Relaxed structures from a DFT study of a 5-layer stack of BN in Ab Bc Cb Ba Ab stacking; sites lettered from the bottom, anions in capitals

They can include metastable forms, forms that only their symmetry keeps from distorting, and reference structures, such as a clean host or a free molecule. Many lattices were held, and may come from another functional.

A free-standing sheet (5 B and 5 N atoms), relaxed in r2SCAN+rVV10:
10
Lattice="2.1632 -1.2489 0 2.1632 1.2489 0 0 0 27" pbc="T T F"
N 0 0 6.951
B 1.442 0 6.953
N 1.442 0 10.229
B 2.884 0 10.23
B 1.442 0 13.502
N 2.884 0 13.502
B 0 0 16.764
N 1.442 0 16.764
N 0 0 20.053
B 1.442 0 20.051

A free-standing sheet (5 B and 5 N atoms), relaxed in rev-vdW-DF2:
10
Lattice="2.1726 -1.2544 0 2.1726 1.2544 0 0 0 27" pbc="T T F"
N 0 0 6.954
B 1.448 0 6.956
N 1.448 0 10.228
B 2.897 0 10.229
B 1.448 0 13.503
N 2.897 0 13.503
B 0 0 16.763
N 1.448 0 16.762
N 0 0 20.052
B 1.448 0 20.05

A free-standing sheet (5 B and 5 N atoms), relaxed in optB86b-vdW:
10
Lattice="2.1739 -1.2551 0 2.1739 1.2551 0 0 0 27" pbc="T T F"
N 0 0 6.98
B 1.449 0 6.981
N 1.449 0 10.239
B 2.899 0 10.24
B 1.449 0 13.503
N 2.899 0 13.503
B 0 0 16.751
N 1.449 0 16.75
N 0 0 20.026
B 1.449 0 20.025

A free-standing sheet (5 B and 5 N atoms), relaxed in LDA:
10
Lattice="2.156 -1.2447 0 2.156 1.2447 0 0 0 27" pbc="T T F"
N 0 0 7.02
B 1.437 0 7.023
N 1.437 0 10.25
B 2.875 0 10.251
B 1.437 0 13.505
N 2.875 0 13.505
B 0 0 16.735
N 1.437 0 16.734
N 0 0 19.989
B 1.437 0 19.987
